Relaxed structures: amorphous SiO2/HfO2 with an oxide layer of 75% Nd and 25% Hg

Each slab has the added oxide between SiO2 below and HfO2 above. Learned potentials melted, quenched and relaxed it. DFT then relaxed only its middle, for up to 12 steps.

A slab (Hf24Hg2Nd6O107Si24), relaxed in r2SCAN:
163
Lattice="10.5 0 0 0 10.5 0 0 0 29" pbc="T T F"
O 0.058 4.29 5.022
O 0.013 8.662 5.014
O 9.067 2.102 5.131
O 8.322 10.027 5.093
O 1.52 6.485 5.265
O 8.272 7.332 5.288
O 6.614 1.457 5.412
O 2.605 4.09 5.387
O 2.578 8.879 5.354
O 8.034 4.657 5.485
Si 9.26 3.594 5.691
Si 1.286 8.006 5.743
Si 9.034 8.709 5.664
Si 8.101 0.973 5.767
Si 1.323 4.971 5.762
O 4.821 10.1 5.778
O 4.25 2.17 5.871
O 4.728 7.453 5.908
O 4.949 4.838 6.21
Si 3.943 8.838 6.204
Si 5.319 1.043 6.267
Si 3.852 3.66 6.3
Si 8.076 6.075 6.292
Si 5.199 6.271 6.914
O 6.773 6.34 7.175
O 9.481 3.463 7.308
O 9.126 8.83 7.288
O 8.233 0.871 7.39
O 1.112 4.947 7.39
O 9.29 6.03 7.373
O 1.049 8.034 7.355
O 3.565 8.89 7.783
O 5.707 0.946 7.858
O 3.523 3.583 7.86
Si 10.117 4.784 8.012
Si 10.39 8.672 8.291
O 4.507 6.543 8.362
Si 7.152 0.854 8.609
O 1.491 1.993 8.637
O 0.059 10.237 8.854
Si 3.943 7.909 9.041
Si 2.889 2.701 9.067
Si 0.452 1.144 9.62
O 10.351 4.676 9.607
O 10.202 7.779 9.588
O 7.379 10.03 9.552
O 3.752 1.447 9.673
O 6.952 2.052 9.703
O 9.666 2.148 9.751
O 5.198 8.564 9.85
O 2.734 7.564 9.995
O 2.76 3.769 10.314
O 8.062 4.161 10.499
Si 9.594 3.551 10.593
Si 6.25 9.442 10.663
Si 6.823 3.171 10.871
O 5.347 3.865 10.924
O 0.649 0.648 11.138
Si 4.013 0.805 11.143
Nd 1.302 6.358 11.087
Nd 9.425 9.36 11.154
O 5.558 0.297 11.267
O 3.18 9.967 11.468
Si 3.837 3.692 11.569
O 7.176 8.665 11.722
O 10.294 3.514 11.978
O 3.754 2.115 12.134
O 10.211 7.495 12.138
O 7.148 2.749 12.409
O 3.374 4.761 12.657
Si 3.272 8.999 12.82
O 2.126 7.82 12.955
O 4.708 8.327 13.02
O 8.43 4.972 13.409
O 10.053 9.923 13.352
Nd 0.258 1.62 13.486
Nd 6.561 7.15 13.549
Si 7.761 3.465 13.767
O 2.841 10.148 13.914
Hf 0.233 8.209 13.951
O 0.549 5.702 14.217
O 8.826 2.437 14.364
Si 9.423 5.674 14.528
O 8.993 7.261 14.471
Hg 6.099 10.416 14.604
O 6.533 4.015 14.679
Hg 4.842 2.093 14.768
Nd 2.809 5.569 14.873
O 6.793 8.547 15.275
O 4.984 6.433 15.487
O 3.919 3.811 15.617
O 0.837 0.719 15.664
O 1.046 3.841 15.737
O 1.289 8.378 15.74
Hf 2.661 10.159 15.889
O 9.153 5.069 15.976
Hf 5.657 4.544 16.431
O 4.41 9.363 16.526
O 3.287 1.333 16.903
Hf 5.696 7.797 16.861
O 0.947 3.015 17.16
O 6.431 2.976 17.299
Hf 0.106 4.933 17.311
O 1.859 6.222 17.258
O 6.774 6.021 17.351
Hf 0.349 0.836 17.578
Hf 0.867 8.078 17.757
O 1.894 9.827 17.807
O 8.885 1.309 18.026
O 9.798 6.816 18.003
O 4.194 4.649 18.137
Hf 2.992 2.894 18.188
O 9.951 9.544 18.244
O 7.24 8.309 18.317
O 4.378 7.6 18.434
O 9.122 4.371 18.542
Hf 7.752 2.874 18.674
Hf 8.054 6.291 18.889
Hf 8.031 10.021 18.889
Nd 4.077 10.315 18.851
Hf 3.187 6.144 18.979
O 6.386 0.571 19.09
O 1.344 1.639 19.093
O 1.782 4.531 19.343
O 3.987 1.972 19.398
O 6.872 4.695 19.604
O 1.664 7.534 19.61
O 7.69 2.206 20.526
O 10.254 2.703 20.744
O 2.683 10.226 20.719
O 10 5.998 20.783
O 7.762 7.021 20.85
O 7.934 9.851 20.906
O 4.345 6.235 20.966
O 5.25 9.609 21.047
Hf 1.138 1.058 21.247
Hf 0.853 4.404 21.212
Hf 5.837 4.716 21.233
Hf 6.279 0.955 21.315
O 5.142 2.794 21.388
Hf 0.745 7.665 21.469
O 0.287 9.634 21.584
O 2.166 2.954 21.739
Hf 6.416 8.138 21.995
Hf 8.836 2.639 22.158
O 1.781 5.86 22.218
O 7.47 4.135 22.279
Hf 8.625 5.947 22.375
Hf 3.624 9.774 22.45
Hf 9.009 9.918 22.616
O 6.347 6.21 22.681
O 2.328 8.188 22.676
O 7.659 1.096 22.823
O 10.157 1.19 22.768
Hf 3.751 2.545 22.821
O 9.933 4.328 22.8
Hf 3.635 6.448 22.781
O 4.943 0.855 22.941
O 9.708 7.607 22.861
O 2.43 0.837 22.98
O 4.713 8.161 23.214
O 4.082 4.495 23.295
O 7.475 8.896 23.388

A slab (Hf24Hg2Nd6O107Si24), relaxed in r2SCAN:
163
Lattice="10.5 0 0 0 10.5 0 0 0 29" pbc="T T F"
O 4.976 3.59 5.107
O 7.311 4.863 5.159
O 5.118 6.359 5.167
O 6.064 8.851 5.219
O 5.819 0.955 5.308
O 8.28 0.032 5.44
O 8.697 2.614 5.413
O 0.345 1.408 5.486
O 3.318 1.573 5.585
Si 5.746 4.946 5.623
O 3.46 8.271 5.822
Si 6.719 10.214 5.844
Si 4.845 2.131 5.859
O 9.864 5.05 5.916
Si 5.002 7.804 5.897
Si 9.296 1.217 5.989
Si 8.514 4.124 5.971
Si 1.825 1.175 6.163
O 1.703 10.051 6.169
O 1.164 7.209 6.374
Si 2.095 8.552 6.649
Si 0.31 5.913 6.948
O 5.679 4.941 7.256
O 5.481 2.404 7.369
O 1.847 2.175 7.451
O 7.958 3.794 7.467
O 5.318 7.782 7.497
O 6.62 9.999 7.481
O 9.252 0.925 7.619
O 1.253 4.799 7.681
Si 6.4 3.652 7.94
O 9.771 6.56 7.973
O 2.117 8.838 8.247
Si 1.799 3.466 8.43
Si 5.643 9.071 8.43
O 8.858 8.914 8.648
O 4.357 10.012 8.748
Si 9.018 0.027 8.971
O 3.233 3.85 9.1
Si 9.474 7.538 9.27
Si 2.868 9.81 9.296
O 6.413 3.58 9.54
O 2.318 0.762 9.639
O 0.783 2.941 9.597
O 6.303 8.428 9.722
O 10.333 0.372 9.862
O 7.771 0.383 9.963
O 0.36 7.8 10.11
Si 0.979 1.46 10.289
O 8.465 6.93 10.408
Hg 2.832 5.219 10.473
O 2.793 8.878 10.624
Si 6.87 3.574 11.078
Si 1.518 8.018 11.204
O 8.116 4.575 11.355
Hg 5.271 8.216 11.381
Si 7.643 0.62 11.581
O 7.326 2.192 11.691
O 2.192 6.628 11.724
Si 8.186 6.123 11.79
O 1.137 1.633 11.851
O 5.575 4.073 11.938
O 6.297 10.41 12.246
O 8.863 0.165 12.467
O 6.693 6.364 12.571
O 1.186 8.728 12.606
O 9.337 6.48 12.857
Si 5.571 5.155 13.146
Nd 0.349 0.224 13.42
O 4.037 5.608 13.351
O 4.815 8.562 13.364
Si 5.851 9.829 13.701
Nd 2.595 7.565 14.13
O 0.925 5.568 14.252
Si 9.952 6.27 14.387
Nd 2.433 3.922 14.535
O 6.209 4.772 14.569
O 7.145 9.241 14.563
O 5.066 0.32 14.667
O 1.438 1.909 14.729
O 10.265 7.767 15.006
O 8.791 5.565 15.253
Nd 6.729 6.95 15.36
O 2.354 9.693 15.52
O 10.109 10.499 15.719
O 7.748 1.711 15.792
O 4.428 7.579 15.872
Hf 8.007 10.384 16.079
O 3.401 5.038 16.18
Hf 4.16 10.148 16.351
Hf 1.327 0.992 16.476
Nd 7.615 3.809 16.499
O 2.015 7.223 16.618
Si 3.489 6.54 16.747
O 3.38 1.374 16.864
Hf 0.258 8.283 16.918
O 6.183 9.898 17.189
O 6.546 5.915 17.287
O 0.89 2.675 17.362
O 8.906 9.311 17.583
O 9.98 6.743 17.794
O 0.916 9.898 18.18
O 6.233 2.971 18.294
O 4.022 6.513 18.265
O 8.994 3.039 18.392
O 3.894 9.686 18.364
Nd 3.922 2.771 18.944
Hf 6.021 6.297 19.178
Hf 5.844 9.805 19.236
Hf 0.525 2.948 19.257
O 2.118 4.317 19.317
O 7.469 7.722 19.309
O 7.532 0.522 19.459
Hf 9.074 6.403 19.528
Hf 9.259 9.952 19.467
O 2.103 1.444 19.57
Hf 7.593 2.795 19.658
O 7.487 4.969 19.717
Hf 2.429 9.914 19.664
Hf 2.82 6.104 19.822
O 2.102 7.932 19.816
O 4.967 0.954 20.047
O 10.091 1.182 20.06
O 10.187 4.714 20.095
O 4.7 4.891 20.071
O 5.093 8.083 20.093
O 9.975 8.18 20.121
O 3.557 2.89 21.686
O 8.808 2.886 21.686
O 3.559 6.383 21.681
O 8.807 6.388 21.681
O 3.557 9.899 21.679
O 8.805 9.898 21.677
O 0.832 2.888 21.885
O 6.083 2.885 21.875
O 0.829 6.385 21.878
O 6.081 6.381 21.882
O 0.83 9.889 21.875
O 6.079 9.884 21.878
Hf 4.964 1.135 22.167
Hf 10.214 1.138 22.17
Hf 4.964 4.631 22.172
Hf 10.216 4.635 22.173
Hf 4.97 8.133 22.169
Hf 10.217 8.138 22.165
Hf 2.3 2.886 23.272
Hf 7.547 2.882 23.268
Hf 2.302 6.385 23.264
Hf 7.552 6.382 23.267
Hf 2.301 9.89 23.262
Hf 7.552 9.887 23.264
O 3.59 1.138 23.641
O 8.839 1.135 23.642
O 3.592 4.637 23.645
O 8.839 4.637 23.641
O 3.594 8.139 23.634
O 8.844 8.139 23.634
O 1.148 1.135 23.696
O 6.397 1.135 23.693
O 1.151 4.639 23.699
O 6.4 4.63 23.697
O 1.155 8.138 23.687
O 6.405 8.133 23.693

A slab (Hf24Hg2Nd6O107Si24), relaxed in r2SCAN:
163
Lattice="10.5 0 0 0 10.5 0 0 0 30" pbc="T T F"
O 4.485 0.013 5.075
O 4.401 7.62 5.137
O 4.502 2.638 5.621
O 2.312 8.982 5.715
Si 3.951 9.093 5.673
O 3.802 5.15 5.817
Si 5.057 1.201 6.072
O 6.688 1.162 6.237
O 2.048 3.235 6.449
Si 4.222 6.594 6.418
Si 3.596 3.694 6.465
O 0.42 6.954 6.851
Si 1.615 8.083 6.924
O 8.996 0.065 7.123
O 10.227 4.294 7.074
O 4.698 9.013 7.137
O 5.656 6.439 7.16
O 8.428 6.353 7.35
O 2.917 7.122 7.333
Si 0.862 3.185 7.549
Si 7.608 0.792 7.553
O 4.47 0.941 7.589
Si 9.959 5.845 7.591
O 0.477 1.61 7.732
O 0.916 9.347 7.725
Si 10.395 0.1 7.986
O 4.059 3.789 8.013
Si 6.963 6.134 8.052
O 6.933 4.547 8.343
Si 5.059 10.08 8.285
O 8.03 2.126 8.424
O 6.671 10.283 8.452
O 1.39 3.783 8.976
O 10.37 5.88 9.173
Si 7.254 3.266 9.256
O 6.936 6.996 9.406
Si 4.318 3.203 9.475
O 9.876 10.419 9.524
O 5.835 2.673 9.73
O 4.348 9.766 9.692
O 3.38 1.994 9.959
Si 0.862 4.922 10.033
O 3.966 7.277 10.174
O 4.116 4.516 10.344
O 8.175 3.608 10.532
O 1.997 5.809 10.826
Si 4.45 8.665 10.873
Si 9.424 0.33 11.037
Si 3.721 5.891 10.998
Si 6.783 7.07 11.011
O 10.082 1.811 11.22
O 0.041 4.364 11.322
O 6.03 8.542 11.326
Si 3.317 1.563 11.528
O 7.896 0.435 11.582
Si 9.398 3.222 11.554
O 5.683 6.009 11.552
O 2.158 0.57 11.944
O 8.116 6.993 11.87
Hg 1.402 9.018 11.93
O 9.948 9.594 12
O 4.723 1.04 12.168
O 3.497 8.813 12.183
O 2.998 2.973 12.311
O 3.692 5.985 12.653
O 8.791 3.325 13.03
Hg 1.381 6.242 13.112
Nd 6.673 1.878 13.156
Nd 7.845 9.045 13.234
O 6.079 4.394 13.338
Si 5.246 5.828 13.295
Nd 8.141 5.42 13.822
Si 2.914 2.949 13.919
O 6.221 7.013 13.93
Nd 3.581 10.368 14.127
O 9.485 7.534 14.184
O 2.152 4.297 14.304
O 8.425 0.663 14.549
O 4.527 2.793 14.485
O 5.931 10.444 14.461
O 2.184 1.698 14.592
O 4.578 5.46 14.95
O 1.581 6.644 15.145
O 1.231 9.811 15.233
Si 5.268 4.007 15.402
O 3.696 8.649 15.621
Nd 0.007 1.2 15.675
O 6.836 4.099 15.738
Si 9.091 7.575 15.755
O 7.785 8.572 15.754
O 8.53 6.072 16.026
Hf 2.658 5.097 16.122
Hf 7.161 0.093 16.162
Hf 1.856 8.304 16.3
Nd 5.55 7.634 16.522
O 4.28 3.784 16.764
O 1.263 4.071 16.896
O 10.181 7.919 16.913
O 6.426 1.746 17.012
O 8.806 0.446 17.276
O 9.007 3.15 17.251
O 2.851 6.628 17.349
Hf 7.781 4.93 17.623
O 5.843 5.725 17.747
O 6.235 9.594 17.718
O 0.979 1.504 17.806
O 3.907 1.002 18.021
Hf 5.044 2.572 18.298
O 2.061 8.942 18.273
Hf 0.203 3.517 18.423
Hf 8.052 1.826 18.52
O 9.604 5.206 18.739
O 7.715 6.834 18.694
Hf 2.224 0.357 18.822
O 6.883 3.599 18.886
O 4.71 7.941 18.866
Hf 9.646 7.461 18.958
Hf 2.791 7.125 19.361
O 6.361 1.223 19.634
Hf 5.85 6.48 19.712
O 9.928 9.276 19.738
Hf 5.615 9.745 19.688
O 9.533 2.266 19.764
O 0.872 6.755 19.849
O 3.895 5.449 19.88
O 1.379 3.558 20.076
O 4.313 2.72 20.226
O 3.883 10.422 20.517
O 1.403 0.642 20.584
O 6.556 8.265 20.652
O 9.135 7.232 20.933
O 3.419 7.755 21.117
Hf 3.063 4.046 21.262
Hf 0.283 2.216 21.392
Hf 5.638 2.058 21.681
Hf 10.425 5.784 21.697
O 6.269 5.919 21.66
Hf 10.231 9.177 21.712
O 6.435 0.123 21.845
O 1.89 5.493 21.99
Hf 2.794 0.402 22.225
O 9.984 3.827 22.271
Hf 7.656 7.446 22.306
O 9.942 0.659 22.367
O 2.042 2.33 22.397
O 4.676 3.954 22.499
O 1.508 9.457 22.528
O 7.464 2.534 22.563
O 0.422 7.368 22.776
Hf 2.513 7.526 22.78
O 8.598 9.125 22.924
O 4.51 1.145 23.049
O 8.72 5.867 23.012
Hf 8.232 0.783 23.483
Hf 5.317 5.668 23.522
O 3.63 9.259 23.48
Hf 5.55 9.71 23.462
O 6.115 7.738 23.632
Hf 8.356 3.91 23.697
O 3.563 6.399 24.024
O 6.702 4.669 24.496
O 8.954 2.255 24.602
O 6.79 0.091 24.653

A slab (Hf24Hg2Nd6O107Si24), relaxed in r2SCAN:
163
Lattice="10.5 0 0 0 10.5 0 0 0 29" pbc="T T F"
O 0.985 2.749 5.058
O 1.237 5.369 5.185
O 4.037 5.784 5.256
O 2.121 0.061 5.432
O 10.129 0.573 5.433
O 2.299 7.861 5.41
O 9.185 4.072 5.641
O 6.572 4.59 5.744
Si 2.515 6.272 5.733
O 8.583 8.67 5.737
Si 1.067 1.28 5.767
O 7.373 2.01 5.82
Si 0.334 4.105 5.755
O 6.233 7.219 5.804
Si 5.492 5.781 6.07
Si 7.741 3.559 6.272
Si 1.964 9.177 6.307
Si 9.562 9.841 6.346
O 6.373 9.893 6.277
Si 7.108 8.425 6.436
Si 7.122 0.737 6.835
O 0.416 9.106 6.857
O 1.441 1.63 7.336
O 8.574 0.166 7.362
O 0.587 4.054 7.356
O 2.531 6.176 7.351
O 5.068 5.57 7.63
O 2.905 9.26 7.633
O 7.752 3.458 7.927
O 3.155 3.699 7.901
O 7.347 8.009 7.996
O 6.284 1.317 8.092
Si 1.657 3.068 8.072
Si 3.575 5.255 8.185
Si 6.793 2.596 8.963
Si 2.864 9.345 9.271
O 5.68 3.655 9.491
Si 7.382 7.584 9.54
O 2.105 0.216 9.743
O 1.534 3.156 9.687
O 6.754 6.084 9.682
O 3.9 5.522 9.765
O 4.319 9.39 9.978
O 9.794 1.984 10.078
Si 5.542 5.128 10.126
O 8.894 7.775 10.061
O 2.13 8.108 10.051
O 7.351 1.914 10.284
O 6.554 8.544 10.498
Si 0.46 2.74 10.87
Si 8.636 1.383 11.098
O 8.752 10.269 11.201
Si 2.33 0.642 11.31
Si 5.324 9.215 11.262
O 3.651 1.545 11.441
Si 9.13 8.689 11.416
O 0.325 4.114 11.705
O 5.383 5.19 11.712
Si 1.753 8.321 11.662
O 0.189 8.575 11.713
O 5.781 0.145 11.847
O 1.153 1.619 11.832
Nd 2.546 4.977 11.865
O 2.411 9.753 12.149
O 5.713 2.74 12.38
Si 4.905 1.355 12.494
O 8.829 2.19 12.471
O 2.197 7.03 12.505
O 4.843 8.302 12.516
O 8.341 7.96 12.607
Si 5.424 4.188 13.041
O 3.88 4.37 13.547
Nd 9.156 4.369 13.471
O 6.736 4.482 13.915
O 4.408 1.099 13.967
Si 5.023 8.223 14.177
O 9.809 9.581 14.394
Hg 9.496 1.084 14.546
O 0.526 5.099 14.602
Hf 8.253 8.343 14.565
O 6.404 8.993 14.552
O 5.147 6.679 14.689
O 3.734 8.731 15.017
O 8.533 6.399 15.162
O 9.041 2.989 15.323
Nd 2.893 6.204 15.48
Nd 3.322 0.401 15.774
O 1.117 0.519 15.912
O 0.866 7.655 15.951
Nd 6.453 5.33 16.062
Hf 10.295 5.947 16.296
O 4.398 4.317 16.399
O 8.57 9.046 16.538
Hf 0.148 9.405 16.582
Hg 7.611 2.248 16.689
O 1.538 5.189 17.199
O 5.88 1.598 17.611
O 3.258 6.938 17.629
O 9.46 1.378 17.676
O 2.917 2.001 17.736
Nd 0.657 2.926 17.689
O 9.433 4.624 17.667
O 6.151 6.954 17.822
O 2.948 9.767 17.814
O 9.516 7.118 17.91
O 6.094 9.468 17.889
Hf 4.608 3.19 18.005
O 6.447 4.238 18.248
Hf 7.794 8.22 18.215
Hf 4.402 8.442 18.331
O 0.166 9.575 18.544
Hf 2.413 5.774 19.152
Hf 2.84 0.616 19.346
O 4.1 4.594 19.349
Hf 6.214 0.439 19.394
Hf 9.58 0.467 19.419
Hf 9.811 5.747 19.397
O 0.887 4.409 19.517
Hf 5.927 5.706 19.459
O 7.957 9.635 19.577
O 0.934 1.508 19.752
O 4.469 1.823 19.821
O 7.831 6.682 19.825
O 4.427 9.812 19.833
O 7.807 1.67 19.895
O 0.902 6.962 19.854
O 4.402 7.078 19.893
O 2.625 0.54 21.521
O 6.134 0.544 21.519
O 9.635 0.543 21.515
O 2.622 5.792 21.523
O 6.132 5.797 21.519
O 9.629 5.796 21.525
O 2.627 3.064 21.721
O 6.13 3.068 21.711
O 9.628 3.071 21.713
O 2.637 8.317 21.718
O 6.137 8.32 21.709
O 9.64 8.318 21.718
Hf 0.876 1.95 22.004
Hf 4.38 1.953 22.006
Hf 7.881 1.952 22
Hf 0.886 7.201 22.011
Hf 4.386 7.204 22.005
Hf 7.886 7.203 22.005
Hf 2.628 4.535 23.106
Hf 6.131 4.537 23.1
Hf 9.629 4.536 23.106
Hf 2.638 9.786 23.106
Hf 6.139 9.786 23.101
Hf 9.639 9.789 23.102
O 0.881 0.575 23.476
O 4.383 0.577 23.474
O 7.89 0.577 23.47
O 0.874 3.384 23.533
O 4.382 3.388 23.531
O 7.878 3.386 23.529
O 0.88 5.825 23.483
O 4.379 5.827 23.472
O 7.877 5.829 23.478
O 0.891 8.633 23.538
O 4.393 8.636 23.533
O 7.886 8.636 23.531

A slab (Hf24Hg2Nd6O107Si24), relaxed in r2SCAN:
163
Lattice="10.5 0 0 0 10.5 0 0 0 29" pbc="T T F"
O 5.09 1.649 5.181
O 2.459 2.173 5.196
O 3.092 10.142 5.163
O 7.808 2.2 5.445
O 2.63 7.328 5.47
Si 3.602 1.123 5.666
O 6.095 4.151 5.707
O 10.441 2.784 5.76
O 9.418 0.23 5.924
Si 6.279 2.517 5.897
O 2.141 4.635 5.854
O 0.182 6.115 5.916
Si 3.26 8.761 6.013
Si 1.507 3.139 6.093
Si 9.194 1.832 6.222
Si 1.749 6.162 6.246
O 4.846 8.746 6.237
O 8.343 5.433 6.353
O 9.32 8.074 6.48
Si 6.777 5.261 6.697
O 6.265 6.781 6.653
O 7.219 9.412 6.775
Si 9.443 6.507 6.852
Si 8.832 9.543 6.876
Si 6.088 8.315 7.143
O 3.617 1.126 7.297
O 6.202 2.205 7.496
O 2.619 8.9 7.491
O 1.699 2.822 7.688
O 8.988 1.961 7.847
O 1.749 6.509 7.853
O 6.53 4.688 8.197
Si 3.077 2.262 8.324
O 4.138 3.494 8.424
O 9.324 9.931 8.375
O 9.465 6.393 8.483
Si 5.746 3.326 8.574
Si 2.61 7.685 8.565
O 5.972 8.357 8.775
O 3.969 6.852 8.879
Si 9.426 0.924 9.028
O 0.462 1.034 9.49
O 2.909 1.777 9.822
Si 4.907 7.788 9.848
O 1.864 8.152 9.92
O 6.037 2.588 9.991
Si 9.338 6.158 10.085
O 8.469 1.036 10.273
O 4.079 9.059 10.423
O 7.873 5.571 10.474
Si 1.553 1.378 10.602
O 10.47 5.123 10.621
O 9.319 7.608 10.894
O 5.714 7.01 11.022
Si 2.417 8.971 11.258
O 2.042 0.068 11.411
O 1.074 2.711 11.431
Nd 7.281 10.195 11.439
Si 6.684 5.8 11.534
Si 5.843 2.809 11.585
O 5.841 4.432 11.671
Si 0.316 4.13 11.89
O 0.978 8.468 12.178
O 4.465 2.28 12.284
Si 9.903 8.167 12.324
O 6.871 1.837 12.414
O 3.246 8.3 12.541
Hg 3.067 3.658 12.819
O 9.543 3.82 12.756
O 1.478 4.942 12.796
O 9.029 9.49 12.77
O 7.12 6.053 13.068
O 5.729 9.629 13.153
O 9.899 7.118 13.564
Si 4.337 8.92 13.593
Nd 1.677 7.093 14.113
O 3.539 10.238 14.182
Hg 7.487 7.604 14.299
O 0.965 0.932 14.417
Nd 5.508 1.402 14.436
O 5.76 3.666 14.431
Nd 8.042 3.876 14.457
O 4.435 7.657 14.588
Si 2.48 0.793 14.876
O 3.307 2.184 14.921
Nd 9.69 10.262 15.201
Nd 5.022 5.551 15.4
O 7.765 1.763 15.511
O 1.012 8.78 15.604
O 7.604 9.075 15.67
O 2.642 5.618 15.812
O 7.345 5.583 15.766
O 2.62 0.289 16.436
O 5.869 0.418 17.344
O 8.735 3.739 17.3
O 5.886 7.033 17.427
O 8.415 0.095 17.516
O 0.407 0.263 17.486
Hf 7.471 1.948 17.504
O 6.114 3.713 17.462
O 0.634 7.093 17.521
Hf 1.737 9.036 17.491
O 1.163 3.621 17.591
O 8.444 7.239 17.603
Hf 7.251 8.885 17.649
Hf 7.502 5.42 17.73
Hf 1.99 5.615 17.662
Hf 1.963 1.685 17.834
O 3.107 7.598 18.026
O 3.725 2.247 18.562
O 3.715 5.208 18.67
O 2.904 10.34 18.747
Hf 4.772 0.363 19.001
Hf 10.056 3.691 18.973
Hf 4.739 7.065 19.009
Hf 9.729 0.135 19.124
O 8.823 2 19.129
Hf 4.989 3.69 19.093
Hf 9.859 7.21 19.083
O 8.887 5.367 19.27
O 5.732 8.958 19.312
O 0.686 8.938 19.41
O 8.585 8.936 19.357
O 0.854 1.882 19.53
O 6.116 1.948 19.537
O 0.882 5.433 19.527
O 6.138 5.463 19.525
O 4.913 0.196 21.181
O 10.164 0.201 21.169
O 4.909 3.691 21.183
O 10.159 3.697 21.169
O 4.91 7.187 21.182
O 10.161 7.198 21.171
O 2.193 0.196 21.365
O 7.441 0.194 21.374
O 2.188 3.7 21.367
O 7.435 3.691 21.382
O 2.19 7.198 21.367
O 7.439 7.193 21.377
Hf 1.075 1.947 21.648
Hf 6.324 1.941 21.669
Hf 1.074 5.448 21.651
Hf 6.324 5.442 21.669
Hf 1.075 8.948 21.651
Hf 6.327 8.943 21.665
Hf 3.659 0.194 22.761
Hf 8.916 0.195 22.76
Hf 3.657 3.695 22.763
Hf 8.916 3.692 22.761
Hf 3.657 7.194 22.763
Hf 8.914 7.194 22.761
O 4.954 1.941 23.141
O 10.211 1.947 23.126
O 4.955 5.44 23.142
O 10.21 5.445 23.127
O 4.954 8.944 23.132
O 10.21 8.95 23.125
O 2.512 1.947 23.177
O 7.769 1.941 23.194
O 2.512 5.448 23.182
O 7.77 5.445 23.191
O 2.511 8.946 23.185
O 7.768 8.946 23.191

A slab (Hf24Hg2Nd6O107Si24), relaxed in r2SCAN:
163
Lattice="10.5 0 0 0 10.5 0 0 0 29" pbc="T T F"
O 4.387 8.602 5.069
O 2.157 7.042 5.209
O 7.006 9.18 5.234
O 1.742 9.541 5.287
O 4.971 0.527 5.479
O 9.665 8.575 5.496
Si 2.89 8.423 5.644
Si 5.517 9.542 5.786
O 5.868 2.868 5.923
O 2.182 4.626 5.948
O 10.315 5.756 5.889
O 10.125 0.453 6.016
O 7.888 6.806 5.992
O 8.047 4.34 6.093
Si 8.16 8.385 6.068
Si 0.329 9.527 6.106
O 3.144 2.26 6.232
Si 1.388 6 6.186
Si 4.702 1.822 6.39
O 0.4 2.81 6.407
Si 8.85 5.644 6.557
Si 1.938 3.24 6.711
Si 7.188 3.207 6.815
Si 9.874 1.693 6.988
O 8.286 2.009 6.971
O 3.113 8.473 7.261
O 5.635 9.435 7.399
O 0.643 9.047 7.644
O 1.496 6.551 7.718
O 8.072 8.752 7.662
O 4.987 1.571 7.983
O 8.966 5.626 8.181
Si 1.843 8.073 8.185
O 1.97 3.516 8.296
O 6.578 3.609 8.285
O 10.328 1.296 8.473
Si 6.776 9.222 8.526
Si 7.926 4.526 8.993
O 6.811 0.117 9.279
Si 5.465 1.074 9.492
O 9.056 3.473 9.454
O 6.413 7.993 9.505
O 2.121 8.308 9.729
Si 9.891 2.132 9.838
Si 2.032 3.592 9.899
O 7.179 5.392 10.102
O 4.358 0.274 10.367
O 6.22 2.131 10.524
O 0.857 2.55 10.479
O 3.423 3.014 10.479
O 1.788 5.092 10.485
Si 6.631 6.82 10.611
O 8.907 1.413 10.895
Si 1.404 8.566 11.155
O 5.213 6.653 11.339
O 0.698 9.995 11.302
O 0.554 7.204 11.478
Si 7.378 1.629 11.604
Hg 4.615 4.466 11.626
O 7.685 7.504 11.645
Nd 2.745 1.023 11.846
Si 1.265 5.782 11.874
O 7.1 0.123 12.177
O 2.662 8.707 12.237
Nd 5.369 8.961 12.408
Hg 9.205 9.842 12.45
O 7.431 2.76 12.714
O 0.44 4.639 12.656
O 2.47 6.237 12.881
O 2.629 3.037 13.099
O 7.971 5.455 13.329
Si 7.932 7.053 13.254
O 4.276 0.26 13.437
Si 2.632 7.719 13.608
Si 1.186 3.59 13.681
O 5.213 4.534 13.713
O 9.246 7.916 13.675
O 0.233 2.276 13.809
O 6.674 7.816 13.956
O 4.097 7.87 14.191
Hf 7.137 3.888 14.374
O 1.477 8.107 14.633
O 9.665 10.465 14.694
Hf 3.8 3.71 14.943
Si 9.865 1.568 15.02
O 1.726 4.348 14.992
O 5.568 2.534 15.218
Hf 4.628 0.788 15.335
O 8.527 2.464 15.312
Hf 10.128 8.471 15.557
O 2.957 1.769 15.698
O 7.173 5.427 15.82
O 10.191 6.452 15.759
Nd 5.496 7.091 15.886
O 4.007 5.135 16.195
O 0.193 1.552 16.404
O 5.187 10.021 16.66
Nd 1.82 6.031 16.78
O 8.284 8.07 16.866
Hf 8.734 5.964 17.069
O 0.549 8.774 17.288
O 3.762 7.503 17.412
Hf 1.948 1.714 17.619
O 1.387 3.655 17.625
O 8.104 4.051 17.789
Nd 8.882 1.813 18.011
O 4.063 2.281 17.982
O 10.453 5.799 18.306
O 2.693 0.009 18.462
O 7.43 0.063 18.489
O 0.344 0.893 18.821
O 7.814 6.492 18.849
Nd 4.953 0.197 18.903
Hf 7.82 8.634 18.855
O 5.4 5.467 19.037
O 2.736 5.483 19.099
Hf 0.952 9.503 19.136
Hf 4.104 3.834 19.211
Hf 4.054 7.089 19.238
Hf 0.735 4.358 19.37
Hf 7.278 4.659 19.433
O 5.817 8.353 19.604
O 9.575 8.606 19.741
O 5.97 3.047 19.805
O 9.496 3.326 19.803
O 2.458 8.208 19.845
O 2.366 2.976 19.871
O 0.724 9.635 21.449
O 4.223 9.63 21.45
O 0.716 4.384 21.453
O 4.216 4.385 21.455
O 7.718 4.381 21.454
O 7.718 9.633 21.452
O 0.717 1.858 21.647
O 4.219 1.856 21.641
O 7.715 1.856 21.645
O 0.713 7.107 21.648
O 7.721 7.103 21.642
O 4.217 7.105 21.651
Hf 2.468 2.974 21.933
Hf 5.966 2.975 21.936
Hf 9.465 2.973 21.936
Hf 2.466 8.221 21.933
Hf 5.97 8.221 21.934
Hf 9.466 8.223 21.933
Hf 0.718 0.386 23.034
Hf 4.22 0.386 23.032
Hf 7.716 0.388 23.036
Hf 0.712 5.636 23.039
Hf 4.214 5.635 23.041
Hf 7.717 5.637 23.038
O 2.465 4.34 23.409
O 5.964 4.343 23.41
O 9.465 4.343 23.409
O 2.471 9.59 23.404
O 5.971 9.593 23.407
O 9.471 9.596 23.401
O 2.471 1.532 23.457
O 5.965 1.536 23.463
O 9.465 1.536 23.463
O 2.461 6.782 23.463
O 5.97 6.784 23.461
O 9.463 6.788 23.468
